Relaxed surfaces of NiInO3 (Pnma)

Miller indices refer to the conventional cell with roughly a = 5.4 Å, b = 7.7 Å, c = 5.1 Å. A slab's termination, or an adsorbate's site, needn't be the most stable one. Unless it was free, the lattice is the bulk crystal's, which may come from another functional.

A (121) slab with C added as an adsorbate (CIn12Ni12O36, net moment 8.2 μB), relaxed in RPBE with the first 35 atoms held:
61
Lattice="7.4632 0 0 -0.3015 10.761 0 0 0 22.0196" pbc="T T F"
O 3.58 1.738 6.146
O 3.786 7.155 6.056
O 6.693 9.474 6.112
O 7.205 3.55 6.177
O 1.904 5.056 6.3
In 1.853 2.906 6.771
Ni 0.081 5.302 6.837
O 1.722 10.256 6.8
In 5.394 2.812 6.98
Ni 3.623 5.548 7.042
O 0.256 7.124 7.025
In 2.11 8.137 6.995
In 5.585 7.942 7.069
Ni 0.144 0.015 7.154
Ni 3.767 0.212 7.228
O 5.731 0.696 7.375
O 5.587 5.642 7.408
O 3.591 3.844 7.853
O 3.851 9.272 7.998
O 0.855 1.588 8.124
O 2.987 6.824 8.619
O 0.374 4.616 8.743
O 7.168 10.033 9.019
O 3.625 1.174 9.087
O 5.752 2.83 9.201
O 5.673 7.773 9.347
In 5.738 0.538 9.59
In 6.001 5.588 9.63
Ni 0.151 3.01 9.76
Ni 3.882 3.01 9.76
Ni 0 8.39 9.76
Ni 3.732 8.39 9.76
In 1.764 0.431 9.889
In 2.027 5.482 9.93
O 1.79 9.007 10.172
O 4.095 4.796 10.383
O 1.924 3.346 10.485
O 0.335 6.711 10.633
O 7.384 1.427 10.795
O 4.462 9.8 10.889
O 4.294 2.301 11.654
O 2.211 0.664 12.092
O 6.2 4.926 12.146
In 1.913 9.207 12.409
Ni 4.072 0.725 12.614
In 2.534 3.242 12.644
Ni -0.054 6.377 12.562
Ni 0.334 0.852 12.735
O -0.082 9.765 12.7
In 5.381 9.242 12.784
In 5.983 2.992 12.942
O 1.832 5.424 12.858
O 5.72 7.208 12.928
Ni 4.841 5.644 13.233
O 5.896 0.868 13.332
O 0.624 2.608 13.361
C 2.279 6.445 13.558
O 1.403 7.436 13.628
O 3.53 9.856 13.585
O 4.254 3.988 13.8
O 3.413 6.557 14.097

A (121) slab with O added as an adsorbate (In12Ni12O37, net moment 10 μB), relaxed in RPBE with the first 35 atoms held:
61
Lattice="7.4632 0 0 -0.3015 10.761 0 0 0 22.0196" pbc="T T F"
O 3.58 1.738 6.146
O 3.786 7.155 6.056
O 6.693 9.474 6.112
O 7.205 3.55 6.177
O 1.904 5.056 6.3
In 1.853 2.906 6.771
Ni 0.081 5.302 6.837
O 1.722 10.256 6.8
In 5.394 2.812 6.98
Ni 3.623 5.548 7.042
O 0.256 7.124 7.025
In 2.11 8.137 6.995
In 5.585 7.942 7.069
Ni 0.144 0.015 7.154
Ni 3.767 0.212 7.228
O 5.731 0.696 7.375
O 5.587 5.642 7.408
O 3.591 3.844 7.853
O 3.851 9.272 7.998
O 0.855 1.588 8.124
O 2.987 6.824 8.619
O 0.374 4.616 8.743
O 7.168 10.033 9.019
O 3.625 1.174 9.087
O 5.752 2.83 9.201
O 5.673 7.773 9.347
In 5.738 0.538 9.59
In 6.001 5.588 9.63
Ni 0.151 3.01 9.76
Ni 3.882 3.01 9.76
Ni 0 8.39 9.76
Ni 3.732 8.39 9.76
In 1.764 0.431 9.889
In 2.027 5.482 9.93
O 1.79 9.007 10.172
O 2.002 3.161 10.309
O 4.153 4.833 10.451
O 0.306 6.743 10.5
O 7.363 1.408 10.796
O 4.456 9.958 10.891
O 6.933 4.413 11.401
O 3.582 7.49 11.494
O 4.162 2.234 11.726
O 2.151 0.429 12.112
O 2.078 5.263 12.152
Ni 4.028 5.822 12.294
Ni 0.185 5.985 12.368
In 1.869 8.815 12.432
Ni 4.106 0.48 12.499
In 2.21 3.09 12.513
In 5.325 8.655 12.5
O -0.25 9.592 12.46
O 5.773 6.562 12.648
Ni 0.179 0.64 12.695
In 5.973 3.009 12.685
O 5.82 0.867 13.221
O 0.455 2.379 13.4
O 0.822 7.261 13.418
O 3.635 9.613 13.441
O 4.508 4.503 13.603
O 3.472 3.723 14.172

A (121) slab with O added as an adsorbate (In12Ni12O37, net moment 7.8 μB), relaxed in RPBE with the first 35 atoms held:
61
Lattice="7.4632 0 0 -0.3015 10.761 0 0 0 22.0196" pbc="T T F"
O 3.58 1.738 6.146
O 3.786 7.155 6.056
O 6.693 9.474 6.112
O 7.205 3.55 6.177
O 1.904 5.056 6.3
In 1.853 2.906 6.771
Ni 0.081 5.302 6.837
O 1.722 10.256 6.8
In 5.394 2.812 6.98
Ni 3.623 5.548 7.042
O 0.256 7.124 7.025
In 2.11 8.137 6.995
In 5.585 7.942 7.069
Ni 0.144 0.015 7.154
Ni 3.767 0.212 7.228
O 5.731 0.696 7.375
O 5.587 5.642 7.408
O 3.591 3.844 7.853
O 3.851 9.272 7.998
O 0.855 1.588 8.124
O 2.987 6.824 8.619
O 0.374 4.616 8.743
O 7.168 10.033 9.019
O 3.625 1.174 9.087
O 5.752 2.83 9.201
O 5.673 7.773 9.347
In 5.738 0.538 9.59
In 6.001 5.588 9.63
Ni 0.151 3.01 9.76
Ni 3.882 3.01 9.76
Ni 0 8.39 9.76
Ni 3.732 8.39 9.76
In 1.764 0.431 9.889
In 2.027 5.482 9.93
O 1.79 9.007 10.172
O 2.02 3.2 10.343
O 4.139 4.879 10.43
O 0.309 6.749 10.491
O 7.405 1.404 10.747
O 4.472 10.07 10.992
O 6.888 4.453 11.41
O 4.253 2.259 11.482
O 3.604 7.546 11.52
O 2.168 0.359 12.045
O 2.035 5.288 12.162
Ni 4.02 5.858 12.268
Ni 0.156 6.005 12.357
In 1.877 8.85 12.442
O -0.244 9.665 12.445
Ni 4.067 0.557 12.488
In 5.331 8.716 12.53
Ni 0.211 0.739 12.637
In 2.438 3.174 12.71
O 5.753 6.598 12.677
In 5.867 3.121 12.829
O 5.894 0.945 13.17
O 0.472 2.485 13.288
O 4.252 4.412 13.361
O 0.799 7.287 13.397
O 3.634 9.677 13.471
O 3.564 1.705 13.817

A (121) slab with O added as an adsorbate (In12Ni12O37, net moment 9.5 μB), relaxed in RPBE with the first 35 atoms held:
61
Lattice="7.4632 0 0 -0.3015 10.761 0 0 0 22.0196" pbc="T T F"
O 3.58 1.738 6.146
O 3.786 7.155 6.056
O 6.693 9.474 6.112
O 7.205 3.55 6.177
O 1.904 5.056 6.3
In 1.853 2.906 6.771
Ni 0.081 5.302 6.837
O 1.722 10.256 6.8
In 5.394 2.812 6.98
Ni 3.623 5.548 7.042
O 0.256 7.124 7.025
In 2.11 8.137 6.995
In 5.585 7.942 7.069
Ni 0.144 0.015 7.154
Ni 3.767 0.212 7.228
O 5.731 0.696 7.375
O 5.587 5.642 7.408
O 3.591 3.844 7.853
O 3.851 9.272 7.998
O 0.855 1.588 8.124
O 2.987 6.824 8.619
O 0.374 4.616 8.743
O 7.168 10.033 9.019
O 3.625 1.174 9.087
O 5.752 2.83 9.201
O 5.673 7.773 9.347
In 5.738 0.538 9.59
In 6.001 5.588 9.63
Ni 0.151 3.01 9.76
Ni 3.882 3.01 9.76
Ni 0 8.39 9.76
Ni 3.732 8.39 9.76
In 1.764 0.431 9.889
In 2.027 5.482 9.93
O 1.79 9.007 10.172
O 2.01 3.167 10.353
O 4.123 4.841 10.431
O 0.296 6.753 10.487
O -0.018 1.404 10.823
O 4.591 9.909 10.909
O 6.877 4.435 11.338
O 3.609 7.516 11.506
O 4.233 2.172 11.648
O 2.542 0.185 11.982
O 1.983 5.356 12.138
Ni 3.939 5.832 12.282
Ni 0.114 5.992 12.328
Ni 4.325 0.428 12.476
In 1.945 8.723 12.512
In 2.273 3.245 12.598
In 5.533 8.637 12.569
O -0.173 9.837 12.643
O 5.707 6.495 12.691
In 5.793 3.242 12.775
Ni 0.093 0.922 12.943
O 1.968 1.005 13.044
O 5.787 1.044 13.377
O 4.063 4.324 13.4
O 0.629 7.356 13.377
O 0.311 2.749 13.468
O 3.812 9.562 13.475

A (121) slab with CO added as an adsorbate (CIn12Ni12O37, net moment 10.5 μB), relaxed in RPBE with the first 35 atoms held:
62
Lattice="7.4632 0 0 -0.3015 10.761 0 0 0 22.0196" pbc="T T F"
O 3.58 1.738 6.146
O 3.786 7.155 6.056
O 6.693 9.474 6.112
O 7.205 3.55 6.177
O 1.904 5.056 6.3
In 1.853 2.906 6.771
Ni 0.081 5.302 6.837
O 1.722 10.256 6.8
In 5.394 2.812 6.98
Ni 3.623 5.548 7.042
O 0.256 7.124 7.025
In 2.11 8.137 6.995
In 5.585 7.942 7.069
Ni 0.144 0.015 7.154
Ni 3.767 0.212 7.228
O 5.731 0.696 7.375
O 5.587 5.642 7.408
O 3.591 3.844 7.853
O 3.851 9.272 7.998
O 0.855 1.588 8.124
O 2.987 6.824 8.619
O 0.374 4.616 8.743
O 7.168 10.033 9.019
O 3.625 1.174 9.087
O 5.752 2.83 9.201
O 5.673 7.773 9.347
In 5.738 0.538 9.59
In 6.001 5.588 9.63
Ni 0.151 3.01 9.76
Ni 3.882 3.01 9.76
Ni 0 8.39 9.76
Ni 3.732 8.39 9.76
In 1.764 0.431 9.889
In 2.027 5.482 9.93
O 1.79 9.007 10.172
O 2.008 3.191 10.32
O 4.138 4.849 10.437
O 0.303 6.758 10.539
O 7.396 1.359 10.809
O 4.522 9.952 10.943
O 6.918 4.363 11.339
O 3.582 7.48 11.516
O 4.16 2.199 11.67
O 2.171 0.343 12.121
O 2.048 5.35 12.178
Ni 3.995 5.786 12.314
In 2.063 8.886 12.341
Ni 0.143 5.977 12.357
Ni 4.163 0.508 12.499
In 5.255 8.59 12.514
In 2.379 3.244 12.555
Ni 0.241 0.783 12.739
O 5.757 6.511 12.702
In 5.917 3.127 12.769
O -0.206 9.338 13.069
O 5.855 1 13.236
O 0.585 2.548 13.409
O 4.2 4.284 13.406
O 3.713 9.648 13.504
O 0.969 7.515 13.694
C 0.047 8.392 14.12
O 6.915 8.401 15.17

A (121) slab with CO added as an adsorbate (CIn12Ni12O37, net moment 10.1 μB), relaxed in RPBE with the first 35 atoms held:
62
Lattice="7.4632 0 0 -0.3015 10.761 0 0 0 22.0196" pbc="T T F"
O 3.58 1.738 6.146
O 3.786 7.155 6.056
O 6.693 9.474 6.112
O 7.205 3.55 6.177
O 1.904 5.056 6.3
In 1.853 2.906 6.771
Ni 0.081 5.302 6.837
O 1.722 10.256 6.8
In 5.394 2.812 6.98
Ni 3.623 5.548 7.042
O 0.256 7.124 7.025
In 2.11 8.137 6.995
In 5.585 7.942 7.069
Ni 0.144 0.015 7.154
Ni 3.767 0.212 7.228
O 5.731 0.696 7.375
O 5.587 5.642 7.408
O 3.591 3.844 7.853
O 3.851 9.272 7.998
O 0.855 1.588 8.124
O 2.987 6.824 8.619
O 0.374 4.616 8.743
O 7.168 10.033 9.019
O 3.625 1.174 9.087
O 5.752 2.83 9.201
O 5.673 7.773 9.347
In 5.738 0.538 9.59
In 6.001 5.588 9.63
Ni 0.151 3.01 9.76
Ni 3.882 3.01 9.76
Ni 0 8.39 9.76
Ni 3.732 8.39 9.76
In 1.764 0.431 9.889
In 2.027 5.482 9.93
O 1.79 9.007 10.172
O 2.022 3.174 10.308
O 4.153 4.878 10.493
O 0.295 6.743 10.573
O 7.374 1.389 10.77
O 4.408 9.976 10.905
O 6.921 4.293 11.319
O 4.242 2.169 11.576
O 3.683 7.545 11.769
O 2.122 0.563 12.086
O 2.016 5.202 12.153
Ni 0.246 5.653 12.406
Ni 3.925 5.691 12.411
In 1.886 8.894 12.37
Ni 4.041 0.546 12.482
In 2.362 3.067 12.529
O -0.198 9.554 12.455
Ni 0.209 0.682 12.666
In 5.202 8.992 12.715
In 5.882 3.024 12.781
O 6.018 6.236 13.083
O 5.823 0.801 13.215
O 0.479 2.433 13.363
O 4.126 4.075 13.469
O 3.419 9.777 13.569
O 0.478 6.92 13.879
C 6.64 7.066 13.945
O 6.006 7.926 14.6

A (121) slab with CH3 added as an adsorbate (CH3In16Ni16O48, net moment 7.4 μB), relaxed in RPBE with the first 40 atoms held:
84
Lattice="7.4632 0 0 -0.3015 10.761 0 0 0 24.7078" pbc="T T F"
O 3.578 1.896 6.113
O 6.741 9.438 6.059
O 7.201 3.752 6.234
O 3.79 7.206 6.155
O 1.89 5.223 6.454
In 1.846 3.036 6.795
O 1.743 10.322 6.799
In 5.396 2.91 6.972
Ni 0.122 0.053 7.07
Ni 3.815 0.297 7.134
Ni 0.076 5.438 7.052
In 2.125 8.237 7.09
Ni 3.641 5.644 7.177
In 5.61 8.034 7.164
O 5.751 0.772 7.255
O 5.602 5.756 7.57
O 0.282 7.268 7.584
O 3.563 3.913 7.973
O 3.962 9.351 7.99
O 0.82 1.677 8.092
O 3.03 6.874 8.694
O 0.39 4.68 8.851
O 7.089 10.022 8.872
O 3.633 1.196 8.976
O 5.743 2.859 9.149
In 5.679 0.544 9.526
O 5.603 7.774 9.633
In 1.762 0.41 9.665
Ni 0.151 3.01 9.76
Ni 3.882 3.01 9.76
Ni 0 8.39 9.76
Ni 3.732 8.39 9.76
In 6.002 5.609 9.854
O 1.861 9.006 9.887
In 2.086 5.475 9.993
O 2.022 3.161 10.371
O 4.122 4.869 10.624
O 7.354 1.328 10.741
O 0.411 6.72 10.729
O 4.387 9.973 10.912
O 6.945 4.308 11.369
O 4.243 2.2 11.532
O 3.53 7.545 11.547
O -0.244 9.422 11.668
O 2.167 0.332 11.877
In 1.822 8.811 12.185
O 2.052 5.287 12.309
Ni 4.037 0.509 12.426
Ni 3.907 5.904 12.428
Ni 0.277 0.527 12.486
Ni 0.164 5.903 12.514
In 5.364 8.717 12.469
In 2.418 3.138 12.562
In 5.933 3.037 12.731
O 5.696 6.564 12.802
O 5.862 0.742 13.058
O 0.551 2.385 13.309
O 4.254 4.347 13.405
O 3.5 9.645 13.41
O 0.869 7.508 13.581
O 3.344 2.01 14.235
O -0.044 5.037 14.338
O 0.293 10.504 14.299
O 5.743 8.695 14.738
O 5.889 2.838 14.981
In 5.767 6.429 15.075
O 3.638 7.121 15.062
Ni 0.246 8.794 15.116
Ni 0.372 3.345 15.154
Ni 4.009 3.539 15.232
In 1.729 6.195 15.155
In 6.239 0.722 15.253
Ni 3.798 8.99 15.295
In 2.307 0.63 15.473
O 2.164 4.099 15.576
O 1.976 9.233 15.858
O 4.125 10.705 16.034
O 0.081 7.225 16.142
O 0.587 1.755 16.174
O 4.888 4.859 16.368
H 3.539 5.893 17.644
C 4.371 5.17 17.668
H 4.021 4.251 18.163
H 5.185 5.6 18.274
